Relaxed structures: P-6m2 MoC(10-10) on P6222 CrSi2(10-10)

10 cells of MoC(10-10) on 3 of CrSi2(10-10), with [1-216] along [0001]; the film is strained by +1.9% and −1.2% in the plane and −0.2% along its normal. The learned potential PET-MAD placed the film on the substrate, for up to three pairs of terminations. DFT then relaxed up to 6 Å on each side of the interface, with the rest of the substrate held and the rest of the film rigid, and the same atoms of each slab alone.

The interface (50 C, 54 Cr, 50 Mo and 108 Si atoms), relaxed in r2SCAN+rVV10:
262
Lattice="0 6.3101 0 -13.0823 0 0 0 0 48" pbc="T T F"
Cr -11.972 0.028 6.733
Cr -7.612 0.028 6.733
Cr -3.251 0.028 6.733
Si -10.937 2.088 7.14
Si -6.576 2.088 7.14
Si -2.215 2.088 7.14
Si -12.19 4.188 7.639
Si -7.829 4.188 7.639
Si -3.469 4.188 7.639
Si -9.769 0.008 7.679
Si -5.408 0.008 7.679
Si -1.047 0.008 7.679
Cr -8.744 2.137 8.495
Cr -4.384 2.137 8.495
Cr -0.023 2.137 8.495
Si -11.957 6.266 9.038
Si -7.596 6.266 9.038
Si -3.236 6.266 9.038
Si -9.841 4.228 9.113
Si -5.481 4.228 9.113
Si -1.12 4.228 9.113
Si -10.911 2.101 9.653
Si -6.55 2.101 9.653
Si -2.189 2.101 9.653
Cr -11.994 4.21 10.386
Cr -7.633 4.21 10.386
Cr -3.273 4.21 10.386
Cr -9.805 6.309 10.368
Cr -5.445 6.309 10.368
Cr -1.084 6.309 10.368
Si -8.727 2.105 10.963
Si -4.366 2.105 10.963
Si -0.005 2.105 10.963
Si -11.998 0.006 11.586
Si -7.638 0.006 11.586
Si -3.277 0.006 11.586
Si -9.803 4.206 11.609
Si -5.443 4.206 11.609
Si -1.082 4.206 11.609
Cr -10.902 2.103 12.237
Cr -6.541 2.103 12.237
Cr -2.18 2.103 12.237
Si -9.809 0 12.864
Si -5.448 0 12.864
Si -1.087 0 12.864
Si -11.995 4.207 12.864
Si -7.635 4.207 12.864
Si -3.274 4.207 12.864
Si -8.722 2.103 13.492
Si -4.361 2.103 13.492
Si 0 2.103 13.492
Cr -11.992 0 14.125
Cr -7.631 0 14.125
Cr -3.271 0 14.125
Cr -9.812 4.207 14.125
Cr -5.451 4.207 14.125
Cr -1.09 4.207 14.125
Si -10.902 2.103 14.758
Si -6.541 2.103 14.758
Si -2.18 2.103 14.758
Si -9.815 0 15.386
Si -5.454 0 15.386
Si -1.093 0 15.386
Si -11.989 4.207 15.386
Si -7.628 4.207 15.386
Si -3.267 4.207 15.386
Cr -8.722 2.103 16.014
Cr -4.361 2.103 16.014
Cr 0 2.103 16.014
Si -11.989 0 16.641
Si -7.628 0 16.641
Si -3.267 0 16.641
Si -9.815 4.207 16.641
Si -5.454 4.207 16.641
Si -1.093 4.207 16.641
Si -10.902 2.103 17.269
Si -6.541 2.103 17.269
Si -2.18 2.103 17.269
Cr -9.812 0 17.902
Cr -5.451 0 17.902
Cr -1.09 0 17.902
Cr -11.992 4.207 17.902
Cr -7.631 4.207 17.902
Cr -3.271 4.207 17.902
Si -8.722 2.103 18.535
Si -4.361 2.103 18.535
Si 0 2.103 18.535
Si -11.995 0 19.163
Si -7.635 0 19.163
Si -3.274 0 19.163
Si -9.809 4.207 19.163
Si -5.448 4.207 19.163
Si -1.087 4.207 19.163
Cr -10.902 2.103 19.79
Cr -6.541 2.103 19.79
Cr -2.18 2.103 19.79
Si -9.809 0 20.418
Si -5.448 0 20.418
Si -1.087 0 20.418
Si -11.995 4.207 20.418
Si -7.635 4.207 20.418
Si -3.274 4.207 20.418
Si -8.722 2.103 21.045
Si -4.361 2.103 21.045
Si 0 2.103 21.045
Cr -11.992 0 21.678
Cr -7.631 0 21.678
Cr -3.271 0 21.678
Cr -9.812 4.207 21.678
Cr -5.451 4.207 21.678
Cr -1.09 4.207 21.678
Si -10.902 2.103 22.311
Si -6.541 2.103 22.311
Si -2.18 2.103 22.311
Si -9.815 0 22.939
Si -5.454 0 22.939
Si -1.093 0 22.939
Si -11.989 4.207 22.939
Si -7.628 4.207 22.939
Si -3.267 4.207 22.939
Cr -8.72 2.118 23.551
Cr -4.355 2.111 23.555
Cr -0.003 2.098 23.554
Si -11.979 0.004 24.198
Si -7.625 0.022 24.213
Si -3.266 0.004 24.192
Si -9.814 4.193 24.22
Si -5.46 4.193 24.204
Si -1.095 4.185 24.175
Si -10.869 2.099 24.849
Si -2.181 2.083 24.84
Si -6.561 2.118 24.855
Cr -9.789 0.001 25.377
Cr -5.456 0.023 25.394
Cr -12.004 4.179 25.442
Cr -7.63 4.213 25.444
Cr -3.278 4.196 25.443
Cr -1.09 6.27 25.434
Si -13.056 2.036 26.135
Si -4.383 2.137 26.165
Si -8.718 2.094 26.282
Si -1.107 4.148 26.671
Si -5.492 4.385 26.73
Si -11.927 6.244 26.711
Si -3.323 6.296 26.693
Si -9.813 4.388 26.796
Si -7.522 6.293 26.795
Cr -10.894 2.039 27.324
Cr -2.17 2.022 27.296
Cr -6.46 2.199 27.465
Si -12.102 4.014 28.006
Si -3.311 4.166 28.043
Si -1.187 6.153 28.028
Si -7.823 4.374 28.52
Si -5.717 0.086 28.807
Si -13.013 1.823 28.767
Si -4.17 1.987 28.768
Si -8.968 2.186 28.844
Si -10.89 0.208 29.016
Cr -5.62 3.903 28.998
Cr -1.188 3.893 29.078
Cr -10.118 4.304 29.122
C -12.279 0.72 30.344
C -1.807 2.089 30.535
C -4.559 3.095 30.484
C -7.017 4.388 30.498
C -9.726 5.724 30.52
C -5.832 0.588 30.616
C -8.418 1.851 30.604
C -10.944 3.253 30.633
C -0.513 4.454 30.733
C -3.124 5.69 30.765
Mo -1.203 0.025 31.29
Mo -3.817 1.261 31.298
Mo -12.962 2.574 31.343
Mo -7.726 0.008 31.351
Mo -10.361 1.314 31.378
Mo -6.44 2.529 31.351
Mo -9.017 3.8 31.388
Mo -2.509 3.813 31.413
Mo -5.108 5.029 31.37
Mo -11.656 5.074 31.355
C -11.003 0.032 33.001
C -4.465 0.022 33.042
C -7.084 1.261 33.031
C -0.539 1.288 32.987
C -3.161 2.532 33.017
C -12.298 3.821 33.037
C -5.769 3.795 33.012
C -8.38 5.067 33.023
C -1.828 5.093 33.039
C -9.684 2.549 33.054
Mo -2.497 0.654 33.848
Mo -9.034 0.648 33.858
Mo -11.656 1.915 33.862
Mo -5.114 1.907 33.855
Mo -7.721 3.167 33.869
Mo -1.19 3.176 33.857
Mo -10.344 4.441 33.863
Mo -3.815 4.436 33.868
Mo -12.969 5.712 33.852
Mo -6.426 5.693 33.861
C -12.31 0.65 35.531
C -5.769 0.65 35.531
C -8.385 1.912 35.531
C -1.844 1.912 35.531
C -11.002 3.174 35.531
C -4.461 3.174 35.531
C -7.077 4.436 35.531
C -0.536 4.436 35.531
C -9.694 5.698 35.531
C -3.152 5.698 35.531
Mo -7.729 0.022 36.369
Mo -1.188 0.022 36.369
Mo -10.345 1.284 36.369
Mo -3.804 1.284 36.369
Mo -12.962 2.546 36.369
Mo -6.42 2.546 36.369
Mo -9.037 3.808 36.369
Mo -2.496 3.808 36.369
Mo -11.653 5.07 36.369
Mo -5.112 5.07 36.369
C -10.999 0.02 38.042
C -4.458 0.02 38.042
C -7.075 1.282 38.042
C -0.534 1.282 38.042
C -9.691 2.545 38.042
C -3.15 2.545 38.042
C -12.308 3.807 38.042
C -5.766 3.807 38.042
C -8.383 5.069 38.042
C -1.842 5.069 38.042
Mo -9.036 0.654 38.882
Mo -2.495 0.654 38.882
Mo -11.653 1.916 38.882
Mo -5.112 1.916 38.882
Mo -7.728 3.178 38.882
Mo -1.187 3.178 38.882
Mo -10.344 4.44 38.882
Mo -3.803 4.44 38.882
Mo -12.961 5.702 38.882
Mo -6.42 5.702 38.882
C -12.305 0.649 40.608
C -5.764 0.649 40.608
C -8.381 1.911 40.608
C -1.84 1.911 40.608
C -10.997 3.174 40.608
C -4.456 3.174 40.608
C -7.072 4.436 40.608
C -0.531 4.436 40.608
C -9.689 5.698 40.608
C -3.148 5.698 40.608
Mo -7.726 0.021 41.302
Mo -1.185 0.021 41.302
Mo -10.342 1.283 41.302
Mo -3.801 1.283 41.302
Mo -12.959 2.545 41.302
Mo -6.418 2.545 41.302
Mo -9.034 3.807 41.302
Mo -2.493 3.807 41.302
Mo -11.651 5.069 41.302
Mo -5.11 5.069 41.302

The strained slab of P-6m2 MoC(10-10) alone (50 C and 50 Mo atoms), relaxed in r2SCAN+rVV10:
100
Lattice="0 6.3101 0 -13.0823 0 0 0 0 24" pbc="T T F"
C -12.099 1.066 6.694
C -5.558 1.066 6.694
C -8.175 2.328 6.694
C -1.633 2.328 6.694
C -10.791 3.59 6.694
C -4.25 3.59 6.694
C -6.866 4.852 6.694
C -0.325 4.852 6.694
C -9.483 6.114 6.694
C -2.942 6.114 6.694
Mo -7.521 0.435 7.273
Mo -0.98 0.435 7.273
Mo -10.138 1.697 7.273
Mo -3.596 1.697 7.273
Mo -12.754 2.959 7.273
Mo -6.213 2.959 7.273
Mo -8.829 4.221 7.273
Mo -2.288 4.221 7.273
Mo -11.446 5.483 7.273
Mo -4.905 5.483 7.273
C -10.792 0.434 8.982
C -4.251 0.434 8.982
C -6.867 1.696 8.982
C -0.326 1.696 8.982
C -9.483 2.958 8.982
C -2.942 2.958 8.982
C -12.1 4.22 8.982
C -5.559 4.22 8.982
C -8.175 5.482 8.982
C -1.634 5.482 8.982
Mo -8.83 1.064 9.801
Mo -2.289 1.065 9.801
Mo -11.446 2.326 9.801
Mo -4.905 2.326 9.801
Mo -7.522 3.589 9.801
Mo -0.981 3.589 9.801
Mo -10.138 4.851 9.801
Mo -3.597 4.851 9.801
Mo -12.755 6.113 9.801
Mo -6.214 6.113 9.801
C -12.101 1.063 11.473
C -5.56 1.063 11.473
C -8.177 2.325 11.473
C -1.636 2.325 11.473
C -10.793 3.587 11.473
C -4.252 3.587 11.473
C -6.869 4.849 11.473
C -0.327 4.849 11.473
C -9.485 6.112 11.473
C -2.944 6.112 11.473
Mo -7.52 0.435 12.312
Mo -0.979 0.435 12.312
Mo -10.136 1.697 12.312
Mo -3.595 1.697 12.312
Mo -12.753 2.959 12.312
Mo -6.212 2.959 12.312
Mo -8.828 4.221 12.312
Mo -2.287 4.221 12.312
Mo -11.445 5.483 12.312
Mo -4.904 5.483 12.312
C -10.791 0.434 13.985
C -4.25 0.434 13.985
C -6.866 1.696 13.985
C -0.325 1.696 13.985
C -9.482 2.958 13.985
C -2.941 2.958 13.985
C -12.099 4.22 13.985
C -5.558 4.22 13.985
C -8.174 5.482 13.985
C -1.633 5.482 13.985
Mo -8.828 1.067 14.825
Mo -2.286 1.067 14.825
Mo -11.444 2.329 14.825
Mo -4.903 2.329 14.825
Mo -7.519 3.591 14.825
Mo -0.978 3.591 14.825
Mo -10.136 4.853 14.825
Mo -3.595 4.853 14.825
Mo -12.752 6.115 14.825
Mo -6.211 6.115 14.825
C -12.097 1.063 16.551
C -5.556 1.063 16.551
C -8.172 2.325 16.551
C -1.631 2.325 16.551
C -10.789 3.587 16.551
C -4.247 3.587 16.551
C -6.864 4.849 16.551
C -0.323 4.849 16.551
C -9.48 6.111 16.551
C -2.939 6.111 16.551
Mo -7.517 0.434 17.245
Mo -0.976 0.434 17.245
Mo -10.134 1.696 17.245
Mo -3.593 1.696 17.245
Mo -12.75 2.958 17.245
Mo -6.209 2.958 17.245
Mo -8.826 4.22 17.245
Mo -2.284 4.22 17.245
Mo -11.442 5.482 17.245
Mo -4.901 5.482 17.245
